Relaxed structures: Pm-3m TbZn(111) on Fm-3m SrCl2(111)

1 cell of TbZn(111) on 1 of SrCl2(111), with [01-1] along [10-1]; the film is strained by −1.8% and −1.8% in the plane and +1.5% along its normal. The learned potential PET-MAD placed the film on the substrate, for up to three pairs of terminations. DFT then relaxed up to 6 Å on each side of the interface, with the rest of the substrate held and the rest of the film rigid, and the same atoms of each slab alone.

The interface (10 Cl, 5 Sr, 6 Tb and 6 Zn atoms), relaxed in r2SCAN+rVV10:
27
Lattice="4.923 0 0 -2.4615 4.2634 0 0 0 44.8" pbc="T T F"
Cl 2.463 1.424 6.518
Sr -0.002 2.84 7.62
Cl 0.001 0.001 8.62
Cl -0.001 2.842 10.618
Sr 0 0 11.617
Cl 2.462 1.421 12.622
Cl 0 0 14.632
Sr 2.462 1.421 15.637
Cl 0 2.842 16.642
Cl 2.462 1.421 18.651
Sr 0 2.842 19.656
Cl -2.461 4.262 20.674
Cl 0.002 2.839 22.666
Sr 2.463 4.259 23.688
Cl 2.466 1.415 24.521
Tb 2.471 1.405 27.225
Zn 2.469 4.247 28.133
Tb 0.001 2.829 29.275
Zn 2.453 1.413 30.256
Tb 2.452 4.255 31.289
Zn -0.006 2.832 32.316
Tb 2.46 1.408 33.313
Zn 2.46 4.252 34.361
Tb 0 2.827 35.37
Zn 2.461 1.405 36.538
Tb 2.462 4.249 37.518
Zn -0.001 2.828 38.138

The strained slab of Pm-3m TbZn(111) alone (6 Tb and 6 Zn atoms), relaxed in r2SCAN+rVV10:
12
Lattice="4.923 0 0 -2.4615 4.2634 0 0 0 25.6" pbc="T T F"
Tb 2.484 1.38 7.385
Zn 2.481 4.224 8.348
Tb 0.01 2.809 9.421
Zn 2.459 1.396 10.392
Tb 2.459 4.239 11.484
Zn 0 2.817 12.47
Tb 2.467 1.393 13.48
Zn 2.467 4.237 14.528
Tb 0.007 2.812 15.537
Zn 2.468 1.39 16.705
Tb 2.469 4.234 17.685
Zn 0.007 2.813 18.305

The interface (10 Cl, 5 Sr, 6 Tb and 6 Zn atoms), relaxed in r2SCAN+rVV10:
27
Lattice="4.923 0 0 -2.4615 4.2634 0 0 0 44.8" pbc="T T F"
Cl 2.463 1.424 6.643
Sr -0.002 2.84 7.746
Cl 0.001 0.001 8.745
Cl -0.001 2.842 10.743
Sr 0 0 11.743
Cl 2.462 1.421 12.748
Cl 0 0 14.758
Sr 2.462 1.421 15.762
Cl 0 2.842 16.767
Cl 2.462 1.421 18.777
Sr 0 2.842 19.782
Cl 2.459 4.263 20.794
Cl -0.004 2.842 22.803
Sr 2.456 4.263 23.799
Cl 2.453 1.42 24.783
Zn 2.441 4.251 27.183
Tb 2.434 1.411 27.549
Zn -0.036 2.837 28.67
Tb 2.423 4.255 29.94
Zn 2.419 1.413 30.889
Tb -0.039 2.832 31.994
Zn 2.413 4.259 32.965
Tb 2.414 1.415 33.973
Zn -0.046 2.839 35.071
Tb 2.412 4.255 36.097
Zn 2.409 1.413 37.143
Tb -0.055 2.834 38.102

The strained slab of Pm-3m TbZn(111) alone (6 Tb and 6 Zn atoms), relaxed in r2SCAN+rVV10:
12
Lattice="4.923 0 0 -2.4615 4.2634 0 0 0 24" pbc="T T F"
Zn 2.408 4.252 6.495
Tb 2.4 1.414 7.229
Zn -0.062 2.835 8.113
Tb 2.411 4.25 9.32
Zn 2.409 1.408 10.313
Tb -0.049 2.828 11.367
Zn 2.405 4.253 12.361
Tb 2.406 1.409 13.37
Zn -0.053 2.833 14.467
Tb 2.405 4.249 15.493
Zn 2.402 1.407 16.539
Tb -0.063 2.828 17.498
